Relaxed structures from a DFT study of As on Ga's site at the As core of the 90° Shockley partial in GaAs (F-43m)

They can include metastable forms and reference structures, such as a clean host or a free molecule. Learned potentials proposed many of the starting structures, and made any amorphous part.

The defect in the dipole's cell (As289Ga287, charge -3, net moment 1 μB), relaxed in r2SCAN:
576
Lattice="19.6274 -19.6999 0.0151 21.968 19.6999 -0.0305 0 0 16.0337" pbc="T T T"
Ga 22.732 -15.997 0.044
As 15.677 -13.54 0.042
As 22.627 -13.54 0.027
Ga 17.995 -12.717 0.037
Ga 24.906 -12.68 0.01
As 10.98 -10.284 0.041
As 17.963 -10.256 0.025
Ga 13.306 -9.433 0.018
Ga 20.281 -9.437 0.015
As 20.31 -6.98 0.009
Ga 8.596 -6.123 0.033
Ga 15.693 -6.145 0.011
As 8.506 -3.665 0.037
As 15.819 -3.687 0.001
As 36.193 -3.743 0.002
Ga 31.772 -3.068 0.049
Ga 3.819 -2.872 0.048
Ga 18.178 -2.869 -0.001
As 18.52 -0.424 -0.004
As 35.446 2.8 0.026
As 7.638 2.879 0
As 14.365 3.005 -0.01
Ga 30.576 3.554 0.002
Ga 37.742 3.698 0.034
Ga 16.647 3.76 -0.007
As 30.6 6.062 0.001
As 16.714 6.195 -0.011
As 23.585 6.158 -0.012
Ga 32.94 6.91 0.021
Ga 19.006 7.007 -0.011
Ga 25.921 6.966 -0.009
As 25.948 9.431 -0.002
As 19.019 9.456 -0.007
Ga 14.431 10.222 -0.007
Ga 28.276 10.25 0.006
Ga 21.321 10.27 -0.004
As 14.397 12.651 0.011
As 21.281 12.723 0.006
As 28.248 12.717 0.004
Ga 16.667 13.517 -0.011
Ga 23.585 13.54 0.006
As 23.483 15.994 0.017
Ga 18.824 16.812 0.022
As 20.449 -16.828 0.058
As 3.495 -0.418 0.134
As 38.166 -0.432 0.09
Ga 35.803 0.328 0.056
Ga 1.167 0.416 0.104
Ga 7.921 0.397 0.078
As 32.226 -0.695 0.331
Ga 13.887 0.625 0.274
Ga 11.648 0.615 1.314
As 34.272 -0.484 1.802
As 12.237 -3.573 1.865
Ga 34.999 -2.849 1.95
As 28.633 -0.468 1.861
As 10.976 2.937 1.904
Ga 8.708 7.016 1.946
As 19.172 -13.536 2.039
As 26.051 -13.505 1.998
Ga 14.461 -12.774 2.047
Ga 21.476 -12.716 2.029
As 14.459 -10.282 2.032
As 21.434 -10.262 2.017
As 28.304 -10.258 1.979
Ga 30.614 -9.501 1.981
Ga 9.817 -9.405 2.04
Ga 16.79 -9.445 2.031
Ga 23.736 -9.432 2.009
As 30.593 -7.085 1.971
As 16.827 -6.973 2.03
As 23.754 -6.983 1.999
As 9.828 -6.908 2.031
Ga 32.877 -6.287 2.046
Ga 19.163 -6.157 2.016
Ga 26.06 -6.171 1.983
Ga 12.174 -6.057 1.958
As 19.283 -3.696 2.017
As 26.135 -3.722 1.969
Ga 21.619 -2.86 1.994
Ga 28.441 -2.925 1.953
Ga 14.678 -2.81 1.986
As 21.911 -0.41 1.999
Ga 17.495 0.414 2.028
Ga 24.255 0.423 1.951
As 31.688 2.705 2.048
As 4.251 2.87 2.032
As 17.718 2.873 1.997
As 24.625 2.868 1.981
Ga 34.149 3.466 2.021
Ga 20.023 3.705 1.997
Ga 27.012 3.653 1.969
Ga 6.501 3.755 1.98
Ga 13.218 3.828 1.968
As 34.106 6.007 2.031
As 27.086 6.13 1.992
As 13.275 6.246 1.992
As 20.128 6.164 1.995
Ga 29.439 6.926 2.007
Ga 15.58 6.997 1.994
Ga 22.442 6.986 1.995
As 15.583 9.429 1.995
As 22.473 9.446 2.001
As 29.463 9.419 2.007
Ga 17.867 10.269 1.998
Ga 24.791 10.267 2.004
As 17.821 12.718 1.997
As 24.764 12.728 2.012
Ga 20.11 13.539 2.01
Ga 27.083 13.562 2.015
As 20.001 15.993 2.02
Ga 22.285 16.815 2.018
As 21.985 19.274 2.05
As 16.995 -16.82 2.056
Ga 19.296 -15.989 2.058
As 32.815 -3.874 2.083
As 5.034 -3.676 2.055
Ga 7.353 -2.796 2.087
As 15.206 -0.4 2.062
Ga 30.937 0.31 2.125
Ga 4.684 0.423 2.112
Ga 39.293 0.428 2.057
As 7.061 -0.339 2.231
As 11.757 -0.361 3.642
As 29.437 -3.92 3.941
Ga 11.191 -2.751 3.926
As 35.895 0.313 3.934
Ga 27.637 0.365 3.894
Ga 9.866 3.807 3.935
As 9.854 6.237 3.942
As 22.623 -13.545 4.034
Ga 18 -12.727 4.043
Ga 24.913 -12.72 4.017
As 10.98 -10.281 4.039
As 17.966 -10.266 4.031
As 24.863 -10.275 4.009
Ga 27.159 -9.473 3.989
Ga 13.299 -9.4 4.023
Ga 20.283 -9.444 4.021
As 20.315 -6.986 4.014
As 27.147 -7.045 3.986
As 13.317 -6.908 3.998
Ga 29.458 -6.326 3.974
Ga 22.628 -6.154 4.002
Ga 15.671 -6.114 4.032
Ga 8.675 -6.012 4.043
As 22.737 -3.7 3.993
As 36.18 -3.666 3.968
As 15.766 -3.646 4.038
Ga 3.79 -2.88 4.048
Ga 25.053 -2.876 3.973
Ga 18.147 -2.85 4.021
As 25.316 -0.425 3.97
Ga 20.836 0.424 4.033
As 28.141 2.806 3.995
As 14.289 2.875 3.957
As 21.15 2.876 4
As 7.584 2.999 4.008
Ga 30.565 3.59 4.039
Ga 16.585 3.69 3.996
Ga 23.49 3.701 3.989
Ga 37.805 3.678 4.04
As 16.685 6.145 3.997
As 30.592 6.083 4.033
As 23.597 6.165 3.996
Ga 32.941 6.917 4.016
Ga 12.145 7.029 3.994
Ga 18.982 6.98 3.999
Ga 25.934 6.981 3.994
As 19.006 9.436 4
As 12.135 9.452 3.989
As 25.972 9.453 4.003
Ga 14.445 10.219 4.003
Ga 21.309 10.259 4.005
Ga 28.305 10.289 4.007
As 14.421 12.643 4.013
As 21.269 12.714 4.012
As 28.31 12.776 4.011
Ga 23.572 13.532 4.013
Ga 16.668 13.567 3.987
As 23.462 15.987 4.021
Ga 18.837 16.818 4.029
As 20.449 -16.823 4.065
Ga 22.739 -15.996 4.052
As 15.68 -13.561 4.051
As 8.704 -3.502 4.052
Ga 31.668 -3.062 4.087
As 3.464 -0.422 4.056
As 18.494 -0.405 4.083
As 38.309 -0.391 4.145
Ga 1.145 0.421 4.06
Ga 14.055 0.4 4.051
As 35.479 2.807 4.069
Ga 8.09 0.612 4.314
As 31.152 -0.651 4.425
Ga 10.324 0.606 5.346
As 28.914 -0.629 5.71
Ga 28.424 -3.022 5.933
As 10.951 2.93 5.916
As 26.05 -13.502 6.035
Ga 21.476 -12.718 6.041
As 21.431 -10.263 6.029
As 28.311 -10.256 5.993
As 14.482 -10.244 6.025
Ga 30.614 -9.468 6.007
Ga 9.819 -9.41 6.042
Ga 16.811 -9.429 6.033
Ga 23.732 -9.437 6.012
As 16.847 -6.968 6.021
As 23.749 -6.989 6.007
As 30.601 -7.047 6.002
As 9.827 -6.913 6.044
Ga 32.901 -6.265 6.022
Ga 19.179 -6.153 6.019
Ga 26.056 -6.192 5.993
Ga 12.171 -6.058 6.022
As 32.856 -3.847 6.04
As 5.007 -3.705 6.04
As 19.305 -3.697 6.01
As 26.115 -3.747 5.98
As 12.224 -3.569 6.019
Ga 21.643 -2.863 6.006
Ga 35.063 -2.874 5.998
Ga 7.311 -2.816 6.035
As 21.967 -0.415 6.015
As 34.793 -0.388 6.021
Ga 24.293 0.427 5.997
As 4.243 2.876 6.046
As 17.695 2.87 6.008
As 24.623 2.876 5.998
As 31.887 2.851 6.045
Ga 13.239 3.727 5.971
Ga 20.014 3.695 6.001
Ga 26.993 3.679 5.984
Ga 6.505 3.758 6.037
As 27.082 6.148 6.003
As 34.161 6.128 6.023
As 13.263 6.175 5.984
As 20.123 6.158 6.002
Ga 8.714 7.01 5.963
Ga 15.561 6.975 6
Ga 22.439 6.979 6.001
Ga 29.43 6.955 6.023
As 15.577 9.414 6.006
As 22.47 9.438 6.006
As 29.458 9.438 6.018
Ga 17.858 10.274 5.996
Ga 24.787 10.254 6.008
As 17.814 12.729 5.994
As 24.754 12.713 6.014
Ga 20.109 13.541 6.015
Ga 27.07 13.54 6.01
As 20.007 15.996 6.029
Ga 22.294 16.823 6.031
As 16.995 -16.811 6.103
Ga 19.297 -15.988 6.075
As 19.172 -13.534 6.054
Ga 14.508 -12.717 6.052
Ga 14.632 -2.78 6.066
As 6.769 -0.403 6.114
Ga 4.492 0.413 6.09
Ga 17.311 0.424 6.079
Ga 34.237 3.652 6.089
As 22.063 19.289 6.069
As 14.919 -0.328 6.206
Ga 32.387 0.445 6.164
Ga 39.371 0.452 6.161
As 10.207 -0.388 7.651
Ga 10.814 -2.777 7.928
As 25.501 -0.423 7.927
Ga 27.921 0.376 7.881
Ga 9.878 3.78 7.935
As 22.628 -13.54 8.045
Ga 24.907 -12.68 8.027
As 17.969 -10.249 8.044
As 24.87 -10.242 8.018
Ga 13.312 -9.424 8.034
Ga 20.287 -9.431 8.035
Ga 27.171 -9.445 7.997
As 20.32 -6.973 8.027
As 27.173 -7.011 7.999
As 13.351 -6.948 8.005
Ga 29.475 -6.233 8.004
Ga 8.596 -6.123 8.049
Ga 15.697 -6.141 8.028
Ga 22.639 -6.146 8.016
As 29.487 -3.812 7.971
As 15.824 -3.684 8.019
As 22.761 -3.689 8.01
As 36.194 -3.71 8.017
Ga 31.758 -3.007 8.037
Ga 18.184 -2.865 8.02
Ga 25.09 -2.862 7.996
As 18.529 -0.421 8.018
Ga 20.855 0.423 8.006
As 28.197 2.834 7.957
As 7.638 2.88 8.018
As 21.144 2.875 8.007
As 14.363 3.007 8.008
Ga 30.605 3.607 8.042
Ga 23.484 3.701 8.004
Ga 16.645 3.763 8.011
As 30.607 6.098 8.021
As 9.846 6.213 7.963
As 16.713 6.198 8.008
As 23.587 6.16 8.009
Ga 32.95 6.932 8.037
Ga 12.143 7 7.986
Ga 19.003 7.015 8.003
Ga 25.924 6.964 8.013
As 12.134 9.428 7.988
As 25.95 9.43 8.017
As 19.016 9.464 8.002
Ga 14.434 10.226 8.006
Ga 28.277 10.25 8.027
Ga 21.32 10.273 8.01
As 14.403 12.655 8.019
As 21.28 12.725 8.017
As 28.248 12.718 8.023
Ga 16.665 13.544 8
Ga 23.585 13.541 8.021
As 23.483 15.995 8.03
Ga 18.835 16.82 8.032
As 20.452 -16.826 8.082
Ga 22.735 -15.995 8.063
As 15.683 -13.531 8.066
Ga 18.001 -12.711 8.059
As 10.984 -10.269 8.051
As 8.505 -3.664 8.055
Ga 3.82 -2.872 8.062
As 3.508 -0.417 8.146
As 38.198 -0.423 8.09
Ga 1.185 0.419 8.121
Ga 7.92 0.398 8.096
As 35.451 2.818 8.072
Ga 37.75 3.707 8.069
As 32.309 -0.697 8.228
Ga 35.836 0.349 8.155
Ga 13.882 0.627 8.292
Ga 11.644 0.617 9.332
As 12.237 -3.571 9.882
As 10.974 2.938 9.921
As 26.053 -13.501 10.016
Ga 21.477 -12.714 10.047
As 14.467 -10.263 10.048
As 21.44 -10.258 10.036
As 28.31 -10.247 9.998
Ga 30.618 -9.476 10.005
Ga 16.798 -9.432 10.049
Ga 23.741 -9.426 10.027
As 30.605 -7.055 10.003
As 16.836 -6.963 10.046
As 23.766 -6.975 10.019
As 9.828 -6.906 10.048
Ga 26.073 -6.158 10.005
Ga 32.895 -6.247 10.046
Ga 12.174 -6.055 9.975
Ga 19.173 -6.148 10.033
As 32.876 -3.839 10.045
As 19.3 -3.688 10.033
As 26.172 -3.708 10.001
Ga 21.641 -2.853 10.013
Ga 28.491 -2.911 9.99
Ga 14.678 -2.809 10.002
Ga 35.091 -2.823 10.035
As 28.819 -0.466 9.952
As 21.979 -0.406 10.002
Ga 17.491 0.416 10.043
Ga 24.358 0.413 9.961
As 17.718 2.875 10.014
As 24.648 2.866 9.994
Ga 27.036 3.64 10.003
Ga 20.022 3.71 10.012
Ga 6.502 3.758 9.998
Ga 13.216 3.83 9.986
As 27.098 6.122 10.007
As 34.113 6.055 10.041
As 13.274 6.248 10.01
As 20.127 6.169 10.008
Ga 29.448 6.926 10.041
Ga 8.71 7.024 9.965
Ga 15.578 7.002 10.012
Ga 22.441 6.99 10.013
As 15.581 9.434 10.012
As 22.471 9.449 10.017
As 29.465 9.42 10.029
Ga 17.865 10.273 10.008
Ga 24.789 10.268 10.021
As 17.82 12.719 10.005
As 24.761 12.73 10.029
Ga 20.11 13.538 10.021
Ga 27.081 13.562 10.034
As 20.005 15.985 10.03
Ga 22.284 16.816 10.031
As 16.986 -16.824 10.091
Ga 19.283 -15.991 10.08
As 19.175 -13.534 10.059
Ga 14.469 -12.749 10.069
Ga 9.819 -9.402 10.058
As 5.031 -3.675 10.074
Ga 7.35 -2.797 10.105
As 15.203 -0.398 10.077
As 34.659 -0.434 10.116
Ga 31.19 0.314 10.081
Ga 4.68 0.424 10.134
Ga 39.31 0.416 10.085
As 31.742 2.746 10.052
As 4.251 2.871 10.052
Ga 34.178 3.537 10.073
As 22.001 19.275 10.053
As 7.059 -0.34 10.249
As 11.754 -0.361 11.659
Ga 11.189 -2.752 11.943
Ga 24.913 -12.714 12.035
As 17.973 -10.255 12.048
As 24.869 -10.267 12.027
Ga 27.165 -9.456 12.007
Ga 13.3 -9.394 12.041
Ga 20.289 -9.436 12.039
As 20.323 -6.979 12.031
As 27.162 -7.025 12.009
As 13.319 -6.903 12.015
Ga 29.464 -6.264 12
Ga 15.673 -6.11 12.048
Ga 22.637 -6.146 12.021
As 29.484 -3.855 11.997
As 22.755 -3.694 12.011
As 36.221 -3.732 12.02
Ga 25.075 -2.866 12.003
Ga 18.15 -2.847 12.032
As 25.397 -0.424 11.991
Ga 27.76 0.332 12.013
Ga 20.853 0.424 12.024
Ga 35.96 0.36 11.969
As 28.166 2.798 12.021
As 14.288 2.874 11.972
As 21.155 2.877 12.009
As 7.584 2.999 12.026
Ga 16.583 3.692 12.011
Ga 23.498 3.697 12.002
Ga 9.865 3.808 11.953
As 16.684 6.148 12.013
As 9.853 6.238 11.959
As 23.6 6.163 12.009
Ga 32.942 6.928 12.038
Ga 12.143 7.032 12.011
Ga 18.981 6.982 12.013
Ga 25.938 6.976 12.008
As 19.004 9.436 12.013
As 12.132 9.454 12.007
As 25.972 9.45 12.018
Ga 14.439 10.228 12.019
Ga 21.306 10.261 12.021
Ga 28.306 10.289 12.028
As 14.416 12.65 12.025
As 21.265 12.715 12.029
As 28.308 12.776 12.03
Ga 16.68 13.531 12.018
Ga 23.568 13.535 12.031
As 23.456 15.989 12.04
Ga 18.856 16.817 12.045
As 20.443 -16.827 12.084
Ga 22.733 -15.997 12.071
As 15.689 -13.54 12.067
As 22.624 -13.543 12.051
Ga 18.002 -12.715 12.06
As 10.981 -10.273 12.058
Ga 8.674 -6.014 12.061
As 15.768 -3.642 12.052
As 8.702 -3.503 12.069
Ga 31.758 -3.052 12.055
Ga 3.784 -2.879 12.067
As 3.455 -0.422 12.078
As 18.505 -0.403 12.086
As 38.287 -0.427 12.113
Ga 1.129 0.414 12.084
Ga 14.052 0.399 12.065
As 35.456 2.818 12.069
Ga 30.592 3.551 12.067
Ga 37.747 3.698 12.055
As 30.607 6.061 12.057
As 31.485 -0.665 12.284
Ga 8.086 0.611 12.333
Ga 10.321 0.604 13.363
As 29.005 -0.517 13.91
As 10.951 2.928 13.932
As 21.433 -10.263 14.045
As 28.31 -10.254 14.009
As 14.479 -10.243 14.043
Ga 30.611 -9.461 14.023
Ga 16.808 -9.429 14.048
Ga 23.734 -9.431 14.028
As 16.844 -6.968 14.037
As 23.756 -6.982 14.025
As 30.599 -7.04 14.016
Ga 32.901 -6.265 14.043
Ga 19.177 -6.153 14.033
Ga 26.062 -6.167 14.011
Ga 12.17 -6.059 14.04
As 19.3 -3.698 14.023
As 26.147 -3.726 14.006
As 12.224 -3.569 14.035
Ga 21.636 -2.864 14.013
Ga 28.437 -2.874 13.963
Ga 35.081 -2.899 14.019
As 21.954 -0.417 14.013
As 34.903 -0.442 13.994
Ga 24.276 0.422 13.982
As 17.696 2.869 14.021
As 24.626 2.872 14.008
Ga 13.24 3.724 13.987
Ga 20.016 3.694 14.011
Ga 27.002 3.678 14
As 27.083 6.147 14.018
As 34.152 6.13 14.047
As 13.263 6.171 13.999
As 20.123 6.157 14.015
Ga 29.435 6.942 14.037
Ga 8.713 7.012 13.979
Ga 15.559 6.977 14.017
Ga 22.44 6.977 14.014
As 15.573 9.416 14.022
As 22.468 9.437 14.022
As 29.46 9.429 14.035
Ga 17.862 10.256 14.02
Ga 24.786 10.253 14.023
As 17.822 12.701 14.022
As 24.751 12.713 14.029
Ga 20.109 13.537 14.039
Ga 27.067 13.541 14.027
As 16.973 -16.826 14.101
Ga 19.274 -15.998 14.088
As 19.168 -13.54 14.068
As 26.049 -13.502 14.052
Ga 14.5 -12.716 14.063
Ga 21.472 -12.719 14.057
Ga 9.819 -9.414 14.063
As 9.827 -6.916 14.064
As 32.868 -3.852 14.061
As 5.004 -3.704 14.058
Ga 7.309 -2.816 14.053
Ga 14.633 -2.78 14.08
As 6.764 -0.404 14.134
Ga 4.484 0.411 14.111
Ga 17.315 0.424 14.085
Ga 39.32 0.42 14.131
As 31.908 2.771 14.073
As 4.242 2.875 14.062
Ga 34.235 3.656 14.058
Ga 6.504 3.758 14.054
As 20.007 15.988 14.054
Ga 22.288 16.823 14.055
As 22.035 19.286 14.097
As 14.922 -0.329 14.218
Ga 32.579 0.363 14.151
As 10.208 -0.389 15.668
Ga 27.722 0.351 15.809
Ga 10.815 -2.778 15.944
As 24.87 -10.241 16.034
Ga 27.172 -9.441 16.013
As 13.347 -6.955 16.023
As 27.175 -7.006 16.014
Ga 22.626 -6.154 16.029
Ga 29.475 -6.218 16.014
As 29.48 -3.79 15.979
As 22.734 -3.7 16.024
Ga 25.051 -2.865 15.996
As 25.354 -0.423 15.978
Ga 20.841 0.423 16.008
As 28.153 2.807 15.986
As 21.14 2.874 16.02
Ga 23.481 3.698 16.011
Ga 9.879 3.777 15.951
As 9.846 6.21 15.978
Ga 12.143 6.993 15.999
As 12.133 9.42 15.998
